Relaxed structures from a DFT study of CoH(PF3) adsorbed on Al/Co-terminated CoAl(110)

They can include metastable forms and reference structures, such as a clean host or a free molecule. Learned potentials proposed many of the starting structures, and made any amorphous part.

A slab (Al32Co33F3HP, net moment 1.5 μB), relaxed in rev-vdW-DF2 with the first 32 atoms held:
70
Lattice="9.8332 0 0 -3.2777 9.2708 0 0 0 25" pbc="T T F"
Al 0 0 6
Co 2.458 0 6
Al 4.917 0 6
Co 7.375 0 6
Co -0.819 2.318 6
Al 1.639 2.318 6
Co 4.097 2.318 6
Al 6.555 2.318 6
Al -1.639 4.635 6
Co 0.819 4.635 6
Al 3.278 4.635 6
Co 5.736 4.635 6
Co -2.458 6.953 6
Al 0 6.953 6
Co 2.458 6.953 6
Al 4.917 6.953 6
Co 0.819 1.159 8.007
Al 3.278 1.159 8.007
Co 5.736 1.159 8.007
Al 8.194 1.159 8.007
Al 0 3.477 8.007
Co 2.458 3.477 8.007
Al 4.917 3.477 8.007
Co 7.375 3.477 8.007
Co -0.819 5.794 8.007
Al 1.639 5.794 8.007
Co 4.097 5.794 8.007
Al 6.555 5.794 8.007
Al -1.639 8.112 8.007
Co 0.819 8.112 8.007
Al 3.278 8.112 8.007
Co 5.736 8.112 8.007
Co 7.355 0.016 10.006
Co -0.817 2.319 9.994
Al 1.638 2.312 10.045
Co 4.089 2.324 10.024
Al 6.56 2.323 10.029
Al -1.632 4.64 10.007
Co 0.851 4.612 10.021
Al 3.284 4.638 10.043
Co 5.742 4.645 9.991
Al -0.001 6.945 10.007
Co 2.459 6.95 9.995
Co -2.457 6.953 9.985
Al 4.92 6.965 10.005
Co -0.828 9.26 9.985
Al 1.636 9.264 10.027
Al 6.546 9.266 10.006
Co 0.77 1.121 11.941
Co 7.415 3.506 11.936
Co -0.81 5.789 11.927
Co 4.118 5.856 11.935
Co 0.807 8.067 11.937
Co 5.729 8.12 11.932
Al 3.204 1.074 12.027
Co 5.744 1.154 12.036
Al 4.972 3.567 12.047
Al 8.186 1.151 12.132
Al -0.006 3.473 12.099
Al 1.635 5.801 12.096
Al 6.58 5.827 12.142
Al -1.66 8.08 12.147
Al 3.282 8.126 12.131
Co 2.486 3.467 12.191
H 5.912 1.094 13.622
Co 4.491 2.019 13.725
P 2.376 3.613 14.217
F 0.997 3.615 15.015
F 3.041 4.801 15.033
F 3.028 2.434 15.218

A slab (Al32Co33F3HP, net moment 2 μB), relaxed in rev-vdW-DF2 with the first 32 atoms held:
70
Lattice="9.8332 0 0 -3.2777 9.2708 0 0 0 25" pbc="T T F"
Al 0 0 6
Co 2.458 0 6
Al 4.917 0 6
Co 7.375 0 6
Co -0.819 2.318 6
Al 1.639 2.318 6
Co 4.097 2.318 6
Al 6.555 2.318 6
Al -1.639 4.635 6
Co 0.819 4.635 6
Al 3.278 4.635 6
Co 5.736 4.635 6
Co -2.458 6.953 6
Al 0 6.953 6
Co 2.458 6.953 6
Al 4.917 6.953 6
Co 0.819 1.159 8.007
Al 3.278 1.159 8.007
Co 5.736 1.159 8.007
Al 8.194 1.159 8.007
Al 0 3.477 8.007
Co 2.458 3.477 8.007
Al 4.917 3.477 8.007
Co 7.375 3.477 8.007
Co -0.819 5.794 8.007
Al 1.639 5.794 8.007
Co 4.097 5.794 8.007
Al 6.555 5.794 8.007
Al -1.639 8.112 8.007
Co 0.819 8.112 8.007
Al 3.278 8.112 8.007
Co 5.736 8.112 8.007
Co 7.356 0.016 10.016
Co -0.799 2.304 10.026
Al 1.642 2.327 10.033
Co 4.109 2.316 9.981
Al 6.556 2.322 10.037
Al -1.63 4.642 10.009
Co 0.837 4.63 9.999
Al 3.283 4.637 10.033
Co 5.744 4.643 9.99
Al 0.001 6.941 10.003
Co 2.458 6.951 9.999
Al 4.913 6.958 10.009
Co 7.371 6.955 9.985
Co -0.852 9.264 9.985
Al 1.644 9.264 10.031
Al 6.542 9.266 10.034
Al 3.245 1.069 11.936
Co 7.416 3.507 11.928
Co -0.802 5.799 11.94
Co 4.109 5.84 11.95
Co 0.803 8.051 11.926
Co 5.708 8.096 11.94
Co 2.514 3.455 11.989
Co 0.801 1.168 12.119
Co 5.732 1.18 12.075
Al 8.171 1.157 12.109
Al 0.015 3.517 12.093
Al 4.959 3.569 12.078
Al 6.578 5.812 12.143
Al -1.656 8.074 12.092
Al 3.259 8.122 12.141
Al 1.659 5.772 12.157
H 5.717 1.245 13.662
Co 4.236 2.062 13.751
P 1.002 1.288 14.129
F 2.43 1.829 14.858
F 0.1 2.225 15.044
F 0.922 0.015 15.077

A slab (Al32Co33F3HP, net moment 1.8 μB), relaxed in rev-vdW-DF2 with the first 32 atoms held:
70
Lattice="9.8332 0 0 -3.2777 9.2708 0 0 0 25" pbc="T T F"
Al 0 0 6
Co 2.458 0 6
Al 4.917 0 6
Co 7.375 0 6
Co -0.819 2.318 6
Al 1.639 2.318 6
Co 4.097 2.318 6
Al 6.555 2.318 6
Al -1.639 4.635 6
Co 0.819 4.635 6
Al 3.278 4.635 6
Co 5.736 4.635 6
Co -2.458 6.953 6
Al 0 6.953 6
Co 2.458 6.953 6
Al 4.917 6.953 6
Co 0.819 1.159 8.007
Al 3.278 1.159 8.007
Co 5.736 1.159 8.007
Al 8.194 1.159 8.007
Al 0 3.477 8.007
Co 2.458 3.477 8.007
Al 4.917 3.477 8.007
Co 7.375 3.477 8.007
Co -0.819 5.794 8.007
Al 1.639 5.794 8.007
Co 4.097 5.794 8.007
Al 6.555 5.794 8.007
Al -1.639 8.112 8.007
Co 0.819 8.112 8.007
Al 3.278 8.112 8.007
Co 5.736 8.112 8.007
Co 7.357 0.022 10.027
Al 9.819 0.002 10.034
Co -0.813 2.313 10.011
Al 1.642 2.319 10.024
Co 4.101 2.316 9.985
Al 6.558 2.326 10.027
Al -1.638 4.647 10.012
Co 0.84 4.62 10.015
Al 3.279 4.636 10.036
Co 5.737 4.65 9.988
Al -0.003 6.939 9.989
Co 2.462 6.943 10.004
Al 4.914 6.967 10.011
Co 7.368 6.962 9.993
Co -0.841 9.261 9.982
Al 1.648 9.254 10.025
Co 7.386 3.504 11.928
Co -0.801 5.828 11.931
Co 4.108 5.846 11.945
Co 0.795 8.003 11.913
Al 3.323 1.008 11.961
Co 0.841 1.235 12.034
Co 5.719 1.196 12.032
Co 2.468 3.406 12.041
Co 5.709 8.114 11.95
Al -0.044 3.528 12.107
Al 4.945 3.559 12.05
Al 6.585 5.821 12.143
Al -1.674 8.125 12.149
Al 8.2 1.175 12.175
Al 1.661 5.745 12.166
Al 3.248 8.139 12.152
H 5.347 1.365 13.563
P 1.766 1.966 13.814
Co 3.961 2.373 13.845
F 0.945 2.995 14.759
F 1.844 0.833 14.972
F 4.255 2.807 15.516

A slab (Al32Co33F3HP, net moment 1.8 μB), relaxed in rev-vdW-DF2 with the first 32 atoms held:
70
Lattice="9.8332 0 0 -3.2777 9.2708 0 0 0 25" pbc="T T F"
Al 0 0 6
Co 2.458 0 6
Al 4.917 0 6
Co 7.375 0 6
Co -0.819 2.318 6
Al 1.639 2.318 6
Co 4.097 2.318 6
Al 6.555 2.318 6
Al -1.639 4.635 6
Co 0.819 4.635 6
Al 3.278 4.635 6
Co 5.736 4.635 6
Co -2.458 6.953 6
Al 0 6.953 6
Co 2.458 6.953 6
Al 4.917 6.953 6
Co 0.819 1.159 8.007
Al 3.278 1.159 8.007
Co 5.736 1.159 8.007
Al 8.194 1.159 8.007
Al 0 3.477 8.007
Co 2.458 3.477 8.007
Al 4.917 3.477 8.007
Co 7.375 3.477 8.007
Co -0.819 5.794 8.007
Al 1.639 5.794 8.007
Co 4.097 5.794 8.007
Al 6.555 5.794 8.007
Al -1.639 8.112 8.007
Co 0.819 8.112 8.007
Al 3.278 8.112 8.007
Co 5.736 8.112 8.007
Co 2.456 0.002 10.001
Co 7.361 0.01 9.998
Co -0.817 2.319 9.989
Al 1.639 2.316 10.038
Co 4.096 2.318 10.039
Al 6.564 2.326 10.015
Al -1.64 4.64 10.011
Co 0.84 4.621 10.01
Al 3.28 4.636 10.037
Co 5.734 4.636 10.002
Co -2.458 6.953 9.989
Al -0.005 6.953 10.011
Co 2.458 6.95 9.99
Al 4.921 6.957 10.008
Al 1.633 9.26 10.015
Al 6.553 9.265 10.008
Co 0.79 1.136 11.938
Co 7.388 3.489 11.94
Co -0.826 5.798 11.93
Co 4.11 5.828 11.937
Co 0.813 8.097 11.941
Co 5.737 8.112 11.931
Co 5.773 1.133 11.991
Al 3.236 1.125 12.095
Al 8.208 1.144 12.112
Al -0.034 3.487 12.085
Co 2.428 3.501 12.142
Al 4.936 3.523 12.099
Al 1.616 5.824 12.083
Al 6.566 5.813 12.146
Al -1.653 8.095 12.146
Al 3.297 8.103 12.112
H 6.126 0.88 13.541
Co 4.791 1.815 13.845
P 2.336 3.586 14.158
F 1.112 3.047 15.018
F 2.549 4.914 15.004
F 3.459 2.73 15.109

A slab (Al32Co33F3HP, net moment 1.7 μB), relaxed in rev-vdW-DF2 with the first 32 atoms held:
70
Lattice="9.8332 0 0 -3.2777 9.2708 0 0 0 25" pbc="T T F"
Al 0 0 6
Co 2.458 0 6
Al 4.917 0 6
Co 7.375 0 6
Co -0.819 2.318 6
Al 1.639 2.318 6
Co 4.097 2.318 6
Al 6.555 2.318 6
Al -1.639 4.635 6
Co 0.819 4.635 6
Al 3.278 4.635 6
Co 5.736 4.635 6
Co -2.458 6.953 6
Al 0 6.953 6
Co 2.458 6.953 6
Al 4.917 6.953 6
Co 0.819 1.159 8.007
Al 3.278 1.159 8.007
Co 5.736 1.159 8.007
Al 8.194 1.159 8.007
Al 0 3.477 8.007
Co 2.458 3.477 8.007
Al 4.917 3.477 8.007
Co 7.375 3.477 8.007
Co -0.819 5.794 8.007
Al 1.639 5.794 8.007
Co 4.097 5.794 8.007
Al 6.555 5.794 8.007
Al -1.639 8.112 8.007
Co 0.819 8.112 8.007
Al 3.278 8.112 8.007
Co 5.736 8.112 8.007
Al 0.015 0.021 9.979
Co 2.464 0 9.994
Co -0.822 2.323 9.994
Al 1.636 2.313 10.015
Co 4.093 2.312 9.995
Al 6.552 2.32 10.015
Co 0.815 4.63 9.995
Al 3.262 4.613 9.995
Al 8.188 4.64 10.012
Co 5.717 4.651 10.018
Co 2.48 6.94 10.018
Al 0.004 6.951 10.015
Co 7.365 6.968 10.018
Al 1.645 9.266 10.012
Co 4.114 9.267 10.018
Al 4.919 6.957 10.057
Co 0.808 1.142 11.927
Co 5.725 1.156 11.934
Co 2.447 3.46 11.929
Co 7.375 3.485 11.932
Co -0.819 5.783 11.934
Co 0.828 8.115 11.932
Co 4.03 5.7 12.007
Co 5.801 8.203 11.99
Al 3.268 1.151 12.144
Al 8.168 1.2 12.139
Al 4.93 3.448 12.13
Al -0.004 3.465 12.144
Al 1.607 5.797 12.13
Al -1.591 8.101 12.139
Al 6.573 5.784 12.158
Al 3.262 8.125 12.158
H 3.952 5.589 13.563
Co 4.975 7.036 13.678
P 5.728 8.101 15.28
F 8.63 0.361 15.462
F -2.538 8.251 15.467
F 5.396 7.64 16.761
